Relaxed structures: Ni(001) on ZnWO4(010) (wolframite structure)

The metal film is strained to fit the substrate, and the learned potential PET-MAD placed it. DFT then relaxed the substrate's upper half and the film's two nearest planes, with the rest of the film rigid.

The interface (60 Ni, 64 O, 16 W and 16 Zn atoms), relaxed in r2SCAN+rVV10:
156
Lattice="-9.8025 0 0 -4.8252 -9.3138 0 0 0 28.0783" pbc="T T F"
O -11.843 -8.113 5.503
O -6.941 -8.113 5.503
O -10.082 -5.847 5.5
O -5.181 -5.847 5.5
O -6.979 -3.456 5.503
O -2.078 -3.456 5.503
O -10.12 -1.19 5.5
O -5.219 -1.19 5.5
Zn -13.393 -9.308 6.032
Zn -8.492 -9.308 6.032
Zn -8.53 -4.651 6.032
Zn -3.629 -4.651 6.032
W -10.963 -6.977 6.558
W -6.062 -6.977 6.558
W -11.001 -2.32 6.558
W -6.1 -2.32 6.558
O -9.455 -8.014 7.081
O -4.554 -8.014 7.081
O -12.474 -5.949 7.081
O -7.573 -5.949 7.081
O -9.493 -3.357 7.081
O -4.592 -3.357 7.081
O -7.611 -1.292 7.081
O -2.709 -1.292 7.081
O -11.886 -7.998 8.256
O -6.985 -7.998 8.256
O -10.05 -5.97 8.253
O -5.149 -5.97 8.253
O -7.023 -3.341 8.256
O -2.121 -3.341 8.256
O -10.088 -1.313 8.253
O -5.187 -1.313 8.253
W -13.419 -6.988 8.725
W -8.517 -6.988 8.725
W -8.555 -2.331 8.725
W -3.654 -2.331 8.725
Zn -10.989 -4.659 9.477
Zn -6.088 -4.659 9.477
Zn -6.126 -0.002 9.477
Zn -1.224 -0.002 9.477
O -9.261 -8.18 9.826
O -4.36 -8.18 9.826
O -12.68 -5.79 9.826
O -7.779 -5.79 9.826
O -9.299 -3.523 9.826
O -4.398 -3.523 9.826
O -7.817 -1.134 9.826
O -2.916 -1.134 9.826
O -11.714 -8.165 11.212
O -6.809 -8.202 11.213
O -10.217 -5.78 11.221
O -5.33 -5.806 11.194
O -6.871 -3.507 11.208
O -1.952 -3.513 11.216
O -10.275 -1.142 11.249
O -5.362 -1.141 11.204
Zn -13.409 -9.306 11.517
Zn -3.646 -4.654 11.495
Zn -3.665 -0.033 11.538
Zn -8.545 -4.639 11.555
W -10.975 -6.973 12.323
W -6.05 -7.007 12.313
W -6.112 -2.325 12.32
W -1.229 -2.336 12.353
O -9.427 -8.018 12.735
O -12.519 -5.943 12.73
O -4.592 -3.384 12.739
O -4.497 -7.992 12.772
O -7.602 -5.978 12.754
O -9.478 -3.333 12.812
O -7.644 -1.266 12.759
O -2.774 -1.336 12.816
O -5.21 -5.956 13.95
O -7.028 -3.332 13.945
O -11.829 -7.952 13.994
O -6.923 -8.041 13.953
O -10.073 -5.956 13.975
O -2.107 -3.4 13.989
O -10.137 -1.27 14.007
O -5.212 -1.313 13.971
W -8.516 -7.031 14.307
W -3.597 -6.902 14.364
W -3.712 -2.432 14.395
W -8.543 -2.233 14.372
Zn -10.886 -9.263 15.241
Zn -6.246 -4.721 15.15
Zn -6.038 -9.291 15.29
Zn -10.895 -4.62 15.28
O -9.156 -8.229 15.49
O -7.834 -5.889 15.536
O -2.971 -5.672 15.503
O -4.56 -3.533 15.546
O -4.247 -8.043 15.593
O -9.166 -3.373 15.641
O -7.804 -1.107 15.575
O -2.975 -1.408 15.675
Ni -2.921 -4.754 17.279
Ni -5.286 -4.072 17.31
Ni -6.993 -0.971 17.337
Ni -8.889 -8.446 17.392
Ni -13.502 -7.319 17.39
Ni -8.267 -5.939 17.423
Ni -7.598 -3.525 17.409
Ni -9.985 -3.002 17.374
Ni -2.348 -2.162 17.38
Ni -9.405 -0.506 17.41
Ni -11.188 -7.871 17.534
Ni -5.967 -6.565 17.496
Ni -4.718 -1.562 17.459
Ni -6.609 -9.032 17.599
Ni -10.535 -5.418 17.592
Ni -12.671 -8.82 19.12
Ni -5.129 -8.135 19.144
Ni -12.053 -6.336 19.122
Ni -4.482 -5.642 19.076
Ni -6.756 -4.992 19.097
Ni -11.403 -3.807 19.119
Ni -3.857 -3.193 19.081
Ni -6.161 -2.556 19.092
Ni -8.46 -1.974 19.098
Ni -0.936 -1.36 19.146
Ni -5.55 -0.111 19.128
Ni -7.443 -7.496 19.15
Ni -9.712 -6.932 19.156
Ni -9.072 -4.433 19.154
Ni -3.257 -0.694 19.154
Ni -6.602 -9.089 20.862
Ni -8.894 -8.468 20.862
Ni -11.186 -7.847 20.862
Ni -13.479 -7.226 20.862
Ni -5.969 -6.605 20.862
Ni -8.261 -5.984 20.862
Ni -10.553 -5.363 20.862
Ni -3.043 -4.742 20.862
Ni -5.335 -4.122 20.862
Ni -7.628 -3.501 20.862
Ni -9.92 -2.88 20.862
Ni -2.41 -2.259 20.862
Ni -4.702 -1.638 20.862
Ni -6.994 -1.017 20.862
Ni -9.287 -0.396 20.862
Ni -12.649 -8.778 22.595
Ni -5.139 -8.157 22.595
Ni -7.431 -7.537 22.595
Ni -9.724 -6.916 22.595
Ni -12.016 -6.295 22.595
Ni -4.506 -5.674 22.595
Ni -6.798 -5.053 22.595
Ni -9.09 -4.432 22.595
Ni -11.383 -3.811 22.595
Ni -3.873 -3.19 22.595
Ni -6.165 -2.569 22.595
Ni -8.457 -1.948 22.595
Ni -0.947 -1.327 22.595
Ni -3.239 -0.706 22.595
Ni -5.532 -0.086 22.595

The substrate's slab alone (64 O, 16 W and 16 Zn atoms), relaxed in r2SCAN+rVV10:
96
Lattice="-9.8025 0 0 -4.8252 -9.3138 0 0 0 28.0783" pbc="T T F"
O -11.843 -8.113 5.503
O -6.941 -8.113 5.503
O -10.082 -5.847 5.5
O -5.181 -5.847 5.5
O -6.979 -3.456 5.503
O -2.078 -3.456 5.503
O -10.12 -1.19 5.5
O -5.219 -1.19 5.5
Zn -13.393 -9.308 6.032
Zn -8.492 -9.308 6.032
Zn -8.53 -4.651 6.032
Zn -3.629 -4.651 6.032
W -10.963 -6.977 6.558
W -6.062 -6.977 6.558
W -11.001 -2.32 6.558
W -6.1 -2.32 6.558
O -9.455 -8.014 7.081
O -4.554 -8.014 7.081
O -12.474 -5.949 7.081
O -7.573 -5.949 7.081
O -9.493 -3.357 7.081
O -4.592 -3.357 7.081
O -7.611 -1.292 7.081
O -2.709 -1.292 7.081
O -11.886 -7.998 8.256
O -6.985 -7.998 8.256
O -10.05 -5.97 8.253
O -5.149 -5.97 8.253
O -7.023 -3.341 8.256
O -2.121 -3.341 8.256
O -10.088 -1.313 8.253
O -5.187 -1.313 8.253
W -13.419 -6.988 8.725
W -8.517 -6.988 8.725
W -8.555 -2.331 8.725
W -3.654 -2.331 8.725
Zn -10.989 -4.659 9.477
Zn -6.088 -4.659 9.477
Zn -6.126 -0.002 9.477
Zn -1.224 -0.002 9.477
O -9.261 -8.18 9.826
O -4.36 -8.18 9.826
O -12.68 -5.79 9.826
O -7.779 -5.79 9.826
O -9.299 -3.523 9.826
O -4.398 -3.523 9.826
O -7.817 -1.134 9.826
O -2.916 -1.134 9.826
O -11.712 -8.18 11.219
O -6.811 -8.18 11.219
O -10.23 -5.79 11.219
O -5.328 -5.79 11.219
O -6.849 -3.523 11.219
O -1.948 -3.523 11.219
O -10.268 -1.134 11.219
O -5.366 -1.134 11.219
Zn -8.539 -4.657 11.568
Zn -3.637 -4.657 11.568
Zn -8.577 -0.001 11.568
Zn -3.675 -0.001 11.568
W -10.971 -6.985 12.32
W -6.07 -6.985 12.32
W -6.108 -2.328 12.32
W -1.206 -2.328 12.32
O -9.437 -8.001 12.79
O -4.536 -8.001 12.79
O -12.504 -5.973 12.789
O -7.603 -5.973 12.789
O -9.475 -3.344 12.79
O -4.574 -3.344 12.79
O -7.64 -1.316 12.789
O -2.739 -1.316 12.789
O -11.914 -8.02 13.963
O -7.013 -8.02 13.963
O -10.03 -5.957 13.963
O -5.129 -5.957 13.963
O -7.051 -3.364 13.963
O -2.149 -3.364 13.963
O -10.069 -1.3 13.963
O -5.167 -1.3 13.963
W -8.522 -6.99 14.486
W -3.621 -6.99 14.486
W -8.56 -2.333 14.486
W -3.659 -2.333 14.486
Zn -10.992 -4.661 15.011
Zn -6.091 -4.661 15.011
Zn -6.129 -0.004 15.011
Zn -1.228 -0.004 15.011
O -9.402 -8.122 15.541
O -4.501 -8.122 15.541
O -12.543 -5.856 15.54
O -7.642 -5.856 15.54
O -9.44 -3.465 15.541
O -4.539 -3.465 15.541
O -7.68 -1.2 15.54
O -2.779 -1.2 15.54

The strained film alone (60 Ni atoms), relaxed in r2SCAN+rVV10:
60
Lattice="-9.8025 0 0 -4.8252 -9.3138 0 0 0 28.0783" pbc="T T F"
Ni -6.532 -8.918 17.836
Ni -8.824 -8.297 17.836
Ni -11.116 -7.676 17.836
Ni -13.409 -7.055 17.836
Ni -5.899 -6.434 17.836
Ni -8.191 -5.813 17.836
Ni -10.483 -5.192 17.836
Ni -2.973 -4.571 17.836
Ni -5.265 -3.95 17.836
Ni -7.558 -3.33 17.836
Ni -9.85 -2.709 17.836
Ni -2.34 -2.088 17.836
Ni -4.632 -1.467 17.836
Ni -6.924 -0.846 17.836
Ni -9.217 -0.225 17.836
Ni -10.287 -9.229 19.489
Ni -12.579 -8.607 19.489
Ni -5.069 -7.987 19.489
Ni -7.361 -7.366 19.489
Ni -9.653 -6.745 19.489
Ni -11.946 -6.124 19.489
Ni -4.435 -5.503 19.489
Ni -6.728 -4.882 19.489
Ni -9.02 -4.261 19.489
Ni -11.312 -3.64 19.489
Ni -3.802 -3.019 19.489
Ni -6.095 -2.398 19.489
Ni -8.387 -1.777 19.489
Ni -0.877 -1.157 19.489
Ni -3.169 -0.536 19.489
Ni -6.532 -8.919 21.24
Ni -8.824 -8.298 21.24
Ni -11.117 -7.677 21.24
Ni -13.409 -7.056 21.24
Ni -5.899 -6.435 21.24
Ni -8.191 -5.814 21.24
Ni -10.483 -5.194 21.24
Ni -2.973 -4.573 21.24
Ni -5.266 -3.952 21.24
Ni -7.558 -3.331 21.24
Ni -9.85 -2.71 21.24
Ni -2.34 -2.089 21.24
Ni -4.632 -1.468 21.24
Ni -6.925 -0.847 21.24
Ni -9.217 -0.226 21.24
Ni -10.287 -9.229 22.973
Ni -12.579 -8.609 22.973
Ni -5.069 -7.988 22.973
Ni -7.362 -7.367 22.973
Ni -9.654 -6.746 22.973
Ni -11.946 -6.125 22.973
Ni -4.436 -5.504 22.973
Ni -6.728 -4.883 22.973
Ni -9.021 -4.262 22.973
Ni -11.313 -3.641 22.973
Ni -3.803 -3.02 22.973
Ni -6.095 -2.399 22.973
Ni -8.387 -1.778 22.973
Ni -0.877 -1.157 22.973
Ni -3.17 -0.537 22.973
